Relaxed point defects in Sr9Te6Bi2 (Cmcm)

Each is one defect in a periodic cell, named by the atoms that it adds and removes. Nearby atoms may have rearranged, and its site needn't be the most stable one. Unless it was free, the lattice is the bulk crystal's, which may come from another functional.

One Te vacancy (Bi12Sr54Te35), relaxed in r2SCAN+rVV10:
101
Lattice="-7.0719 -7.8766 0 7.0719 -7.8766 0 0 0 35.6555" pbc="T T T"
Te -4.716 -7.883 0.022
Te 0 -7.888 0.011
Te 4.716 -7.883 0.022
Sr -2.357 -10.028 1.007
Sr 2.357 -10.028 1.007
Sr 0 -2.124 1.041
Te 0 -12.19 1.983
Te -2.346 -4.29 1.997
Te 2.346 -4.29 1.997
Sr -4.71 -6.412 3.064
Sr 0 -6.428 3.066
Sr 4.71 -6.412 3.064
Te -2.374 -8.635 4.035
Te 2.374 -8.635 4.035
Sr 0 -10.828 4.968
Sr -2.332 -2.934 4.99
Sr 2.332 -2.934 4.99
Bi -2.346 -12.853 6.15
Bi 2.346 -12.853 6.15
Bi 0 -4.981 6.151
Sr 0 -15.114 6.704
Sr -2.367 -7.116 6.88
Sr 2.367 -7.116 6.88
Sr -2.345 -11.177 8.91
Sr 2.345 -11.177 8.91
Te -4.69 -8.823 8.939
Te 0 -8.821 8.902
Te 4.69 -8.823 8.939
Sr 0 -3.259 8.879
Sr 0 -14.952 10.906
Sr -2.356 -7.093 10.957
Sr 2.356 -7.093 10.957
Bi 0 -4.935 11.639
Bi -2.359 -12.821 11.67
Bi 2.359 -12.821 11.67
Sr -2.356 -2.922 12.843
Sr 2.356 -2.922 12.843
Sr 0 -10.813 12.868
Te -2.353 -8.607 13.796
Te 2.353 -8.607 13.796
Te 0 -0.721 13.769
Sr -4.716 -6.398 14.765
Sr 0 -6.39 14.76
Sr 4.716 -6.398 14.765
Te -2.357 -4.279 15.84
Te 2.357 -4.279 15.84
Te 0 -12.162 15.854
Sr -2.357 -10.006 16.824
Sr 2.357 -10.006 16.824
Sr 0 -2.126 16.81
Te -4.715 -7.867 17.823
Te 0 -7.865 17.821
Te 4.715 -7.867 17.823
Sr 0 -13.606 18.818
Sr -2.357 -5.726 18.81
Sr 2.357 -5.726 18.81
Te -2.358 -11.449 19.795
Te 2.358 -11.449 19.795
Te 0 -3.569 19.789
Sr -4.715 -9.337 20.875
Sr 0 -9.335 20.873
Sr 4.715 -9.337 20.875
Te 0 -15.006 21.861
Te -2.357 -7.128 21.856
Te 2.357 -7.128 21.856
Sr -2.358 -12.8 22.773
Sr 2.358 -12.8 22.773
Sr 0 -4.922 22.769
Bi 0 -10.802 23.99
Bi -2.357 -2.925 23.994
Bi 2.357 -2.925 23.994
Sr -2.357 -8.652 24.695
Sr 2.357 -8.652 24.695
Sr 0 -0.777 24.698
Sr 0 -12.474 26.742
Sr -2.355 -4.598 26.746
Sr 2.355 -4.598 26.746
Te -4.714 -6.945 26.763
Te 0 -6.947 26.756
Te 4.714 -6.945 26.763
Sr -2.356 -8.662 28.795
Sr 2.356 -8.662 28.795
Sr 0 -0.788 28.792
Bi 0 -10.814 29.505
Bi -2.357 -2.936 29.51
Bi 2.357 -2.936 29.51
Sr -2.358 -12.822 30.705
Sr 2.358 -12.822 30.705
Sr 0 -4.934 30.727
Te 0 -15.023 31.637
Te -2.356 -7.144 31.642
Te 2.356 -7.144 31.642
Sr -4.713 -9.353 32.615
Sr 0 -9.357 32.612
Sr 4.713 -9.353 32.615
Te -2.359 -11.47 33.694
Te 2.359 -11.47 33.694
Te 0 -3.574 33.723
Sr 0 -13.621 34.667
Sr -2.354 -5.74 34.678
Sr 2.354 -5.74 34.678
